Relaxed surfaces of LuY2Ga3O9 (P63cm)

Miller indices refer to the conventional cell with roughly a = 6.0 Å, c = 11.6 Å. A slab's termination, or an adsorbate's site, needn't be the most stable one. Unless it was free, the lattice is the bulk crystal's, which may come from another functional.

A (11-20) slab (24 Ga, 8 Lu, 72 O and 16 Y atoms), relaxed in r2SCAN:
120
Lattice="10.4188 0 0 0 11.6055 0 0 0 26.7077" pbc="T T F"
O 0 1.522 7.644
O 3.41 4.941 7.802
O 7.009 4.941 7.802
O 3.609 1.384 7.855
O 6.81 1.384 7.855
O 0 5.059 7.892
Ga 0 3.28 8.138
Ga 3.489 3.167 8.169
Ga 6.929 3.167 8.169
Y 1.713 0.596 8.825
Y 8.706 0.596 8.825
Y 1.779 6.253 8.82
Y 8.64 6.253 8.82
Lu 5.209 0.102 8.864
Lu 5.209 5.683 8.917
O 1.739 3.014 9.039
O 8.679 3.014 9.039
O 1.74 8.651 9.005
O 8.678 8.651 9.005
O 5.209 9.43 9.028
O 5.209 3.393 9.09
O 0 10.907 9.608
O 3.705 7.059 9.69
O 6.714 7.059 9.69
Ga 0 8.951 9.769
Ga 3.479 9.014 9.755
Ga 6.94 9.014 9.755
O 3.279 10.956 9.818
O 7.139 10.956 9.818
O 0 6.975 9.964
O 5.209 1.255 10.698
O 1.884 5.09 10.785
O 8.535 5.09 10.785
O 1.564 1.298 10.949
O 8.855 1.298 10.949
Ga 1.74 3.203 10.98
Ga 5.209 3.166 11.016
Ga 8.679 3.203 10.98
O 5.209 5.063 11.038
Y 3.452 0.411 11.846
Y 6.966 0.411 11.846
Lu 0 5.839 11.82
Y 3.482 6.336 11.834
Y 6.937 6.336 11.834
O 3.47 8.816 11.805
O 6.948 8.816 11.805
O 0 9.249 11.782
Lu 0 11.583 11.814
O 3.472 2.955 11.909
O 6.947 2.955 11.909
O 0 3.494 11.879
O 5.209 10.866 12.72
O 1.575 7.103 12.753
O 8.844 7.103 12.753
Ga 1.724 8.983 12.774
Ga 5.209 9.004 12.798
Ga 8.695 8.983 12.774
O 1.823 10.856 12.931
O 8.596 10.856 12.931
O 5.209 7.137 13.063
O 0 1.334 13.645
O 3.386 5.053 13.777
O 7.033 5.053 13.777
Ga 0 3.201 13.91
Ga 3.485 3.181 13.934
Ga 6.934 3.181 13.934
O 3.634 1.3 13.954
O 6.785 1.3 13.954
O 0 5.063 13.987
O 1.737 8.758 14.799
O 8.681 8.758 14.799
O 5.209 9.297 14.829
Lu 5.209 0.036 14.888
Y 1.728 0.534 14.874
Y 8.691 0.534 14.874
O 1.739 3.013 14.903
O 8.68 3.013 14.903
O 5.209 3.446 14.926
Lu 5.209 5.78 14.894
Y 1.757 6.214 14.862
Y 8.662 6.214 14.862
Ga 0 8.969 15.691
Ga 3.47 9.006 15.728
Ga 6.949 9.006 15.728
O 0 10.866 15.669
O 3.645 7.101 15.758
O 6.774 7.101 15.758
O 3.326 10.893 15.923
O 7.093 10.893 15.923
O 0 7.058 16.009
O 5.209 1.172 16.744
Ga 5.209 3.149 16.939
O 1.93 5.154 16.889
O 8.489 5.154 16.889
O 1.505 1.257 17.018
O 8.914 1.257 17.018
Ga 1.731 3.211 16.953
Ga 8.688 3.211 16.953
O 5.209 5.105 17.099
O 0 9.196 17.617
O 3.469 2.848 17.702
O 6.95 2.848 17.702
O 0 3.628 17.68
O 3.47 8.817 17.668
O 6.949 8.817 17.668
Lu 0 5.905 17.844
Lu 0 11.486 17.791
Y 3.431 0.45 17.887
Y 6.988 0.45 17.887
Y 3.497 6.399 17.883
Y 6.922 6.399 17.883
Ga 1.72 8.97 18.539
Ga 8.699 8.97 18.539
Ga 5.209 9.082 18.569
O 5.209 10.862 18.815
O 1.6 7.187 18.852
O 8.818 7.187 18.852
O 1.8 10.744 18.905
O 8.619 10.744 18.905
O 5.209 7.325 19.063

A (21-30) slab (36 Ga, 12 Lu, 108 O and 24 Y atoms), relaxed in r2SCAN:
180
Lattice="11.6055 0 0 0 15.915 0 0 0 27.9408" pbc="T T F"
O 1.335 12.762 7.73
O 4.952 12.994 7.711
Ga 3.136 12.99 8.076
O 4.931 9.41 8.35
O 1.379 9.601 8.36
Y 6.375 14.631 8.463
Y 0.566 14.804 8.501
O 8.686 14.571 8.575
O 2.887 14.762 8.61
Ga 3.158 9.555 8.698
O 10.764 0.588 8.892
O 1.517 6.02 8.85
O 7.165 0.745 9.091
O 5.055 6.096 9.08
Lu 0.141 11.365 9.059
Lu 5.647 11.374 9.127
O 9.453 11.36 9.232
Ga 8.97 0.392 9.257
Ga 3.276 6.121 9.34
O 3.372 11.426 9.27
O 4.942 2.774 9.657
Y 0.594 7.928 9.689
Y 6.249 8.006 9.663
O 7.044 12.958 9.661
Ga 9.041 13.119 9.713
O 11.003 13.42 9.684
O 1.421 2.538 9.775
O 8.66 7.998 9.838
O 3.008 8.005 9.887
Ga 3.196 2.67 10.061
O 7.056 10.055 10.157
Y 6.239 4.53 10.33
Y 0.604 4.567 10.329
Ga 9.022 9.819 10.283
O 5.136 15.004 10.255
O 10.969 9.647 10.381
Ga 3.205 15.16 10.426
O 8.647 4.617 10.471
O 1.274 15.365 10.486
O 3.015 4.603 10.552
O 10.907 6.396 10.776
Lu 5.884 1.145 10.884
Lu 0.005 1.184 10.923
Ga 8.952 6.451 10.929
O 1.264 11.715 10.879
O 3.505 1.043 11.127
O 9.257 1.117 11.067
O 6.978 6.493 11.123
Ga 3.158 11.779 11.179
O 5.046 11.772 11.21
O 7.084 2.825 11.572
Ga 8.977 3.11 11.584
O 10.882 3.193 11.601
O 5.085 8.475 11.573
O 8.824 13.611 11.649
Y 6.306 13.633 11.705
Y 0.432 13.667 11.71
O 2.98 13.66 11.727
O 1.299 8.179 11.801
Ga 3.201 8.368 11.796
O 7.112 15.66 12.212
O 5.096 4.794 12.282
Y 0.415 10.205 12.333
Y 6.336 10.236 12.31
O 8.815 10.219 12.282
Ga 9.002 15.553 12.347
Ga 3.203 4.956 12.444
O 1.282 5.102 12.384
O 2.951 10.236 12.391
O 10.873 15.465 12.429
O 1.325 1.498 12.79
Lu 5.84 6.821 12.945
O 9.252 6.812 12.909
Lu 11.58 6.809 12.937
O 10.87 12.092 12.871
Ga 3.21 1.476 13.044
O 3.487 6.832 13.008
Ga 9.004 12.108 12.952
O 5.081 1.541 13.121
O 7.13 12.161 13.203
Y 0.444 3.398 13.63
Y 6.296 3.381 13.624
O 8.807 3.41 13.586
O 7.106 8.542 13.57
Ga 8.985 8.688 13.57
O 5.053 14.105 13.572
O 2.984 3.426 13.652
O 10.856 8.814 13.704
Ga 3.182 14.022 13.72
O 1.31 13.881 13.793
O 7.113 5.445 14.148
Ga 8.985 5.304 14.221
O 5.053 10.511 14.237
Y 0.493 0.029 14.317
Y 6.247 0.012 14.311
O 8.787 15.899 14.288
O 3.004 0.001 14.355
O 10.855 5.221 14.369
Ga 3.182 10.637 14.371
O 1.303 10.783 14.371
O 1.328 7.164 14.738
O 10.883 1.87 14.82
Ga 9.013 1.934 14.897
O 9.289 12.493 14.933
Ga 3.202 7.218 14.989
Lu 0.037 12.504 14.995
O 3.449 12.513 15.032
Lu 5.778 12.516 15.004
O 5.067 7.234 15.07
O 7.128 1.912 15.151
O 5.07 3.86 15.512
Ga 9.006 14.369 15.497
Ga 3.199 3.772 15.594
Y 0.533 9.089 15.63
Y 6.217 9.12 15.608
O 8.753 9.089 15.55
O 7.085 14.223 15.556
O 1.309 3.666 15.729
O 3.012 9.107 15.659
O 10.899 14.532 15.659
Ga 9.003 10.957 16.145
O 7.101 11.146 16.14
Y 0.503 5.692 16.236
Y 6.235 5.658 16.231
O 8.783 5.666 16.214
O 5.08 0.218 16.34
O 3.021 5.715 16.292
Ga 3.174 0.3 16.356
O 1.281 0.585 16.369
O 10.888 10.85 16.368
O 10.849 7.553 16.731
O 9.308 2.368 16.814
Ga 8.961 7.546 16.762
O 1.175 12.833 16.818
O 3.454 2.293 16.874
Lu 5.808 2.226 17.017
Ga 3.149 12.874 17.011
Lu 0.081 2.265 17.057
O 7.067 7.611 17.062
O 5.105 12.929 17.165
O 8.818 14.723 17.388
O 7.076 3.96 17.454
Ga 9.008 4.165 17.514
O 2.845 14.708 17.47
O 5.166 9.679 17.56
Y 0.437 14.795 17.611
Y 6.407 14.758 17.612
O 10.938 4.321 17.685
Ga 3.22 9.506 17.658
O 1.253 9.271 17.784
Ga 8.999 0.74 17.88
O 2.857 11.327 18.102
O 8.811 11.32 18.054
O 7.224 0.873 18.165
Ga 3.238 6.206 18.227
O 10.745 0.636 18.283
O 5.201 5.905 18.257
O 1.241 6.367 18.28
Y 0.446 11.32 18.278
Y 6.397 11.397 18.252
Ga 9.079 13.204 18.601
Ga 3.167 3.019 18.684
O 9.175 7.899 18.671
O 3.65 7.965 18.709
O 1.363 2.665 18.85
Lu 11.45 7.952 18.814
Lu 5.944 7.96 18.881
O 10.858 13.229 18.86
O 4.961 2.823 19.049
O 7.319 13.305 19.09
Ga 8.961 9.77 19.243
O 8.689 4.564 19.331
Y 6.369 4.522 19.44
O 2.883 4.754 19.366
Y 0.572 4.695 19.478
O 7.182 9.724 19.581
O 10.734 9.915 19.591
Ga 8.938 6.335 19.865
O 10.755 6.331 20.23
O 7.138 6.563 20.211

A (10-10) slab (12 Ga, 4 Lu, 36 O and 8 Y atoms), relaxed in r2SCAN:
60
Lattice="6.0153 0 0 0 11.6055 0 0 0 24.208" pbc="T T F"
O 1.809 4.955 7.66
O 4.206 10.758 7.66
Y 5.946 0.565 7.849
O 2.078 1.366 7.793
Y 0.069 6.368 7.849
O 3.937 7.169 7.793
O 5.926 2.877 7.946
O 0.09 8.68 7.946
Ga 1.771 3.163 8.051
Ga 4.244 8.965 8.051
Lu 2.985 0.039 9.367
O 5.153 5.131 9.426
Lu 3.03 5.842 9.367
O 0.863 10.934 9.426
O 4.78 1.261 9.542
Ga 4.96 3.201 9.521
O 1.235 7.063 9.542
Ga 1.056 9.003 9.521
O 3.017 3.478 9.573
O 2.999 9.281 9.573
O 2.079 1.323 11.052
O 3.936 7.125 11.052
O 5.977 3.012 11.22
O 0.038 8.815 11.22
Y 6.003 0.463 11.268
Ga 2.002 3.205 11.266
O 1.946 5.073 11.34
Y 0.012 6.266 11.268
Ga 4.014 9.008 11.266
O 4.07 10.876 11.34
Y 2.995 0.463 12.94
Ga 5.009 3.205 12.942
O 4.953 5.073 12.868
Y 3.02 6.266 12.94
Ga 1.006 9.008 12.942
O 1.062 10.876 12.868
O 2.969 3.012 12.988
O 3.046 8.815 12.988
O 5.087 1.323 13.156
O 0.929 7.125 13.156
O 0.009 3.478 14.635
O 6.006 9.281 14.635
O 1.773 1.261 14.666
Ga 1.952 3.201 14.687
O 4.242 7.063 14.666
Ga 4.063 9.003 14.687
Lu 5.993 0.039 14.841
O 2.145 5.131 14.782
Lu 0.022 5.842 14.841
O 3.87 10.934 14.782
Ga 4.779 3.163 16.157
Ga 1.236 8.965 16.157
O 2.918 2.877 16.262
O 3.097 8.68 16.262
Y 2.938 0.565 16.359
O 5.086 1.366 16.416
Y 3.077 6.368 16.359
O 0.93 7.169 16.416
O 4.817 4.955 16.548
O 1.198 10.758 16.548
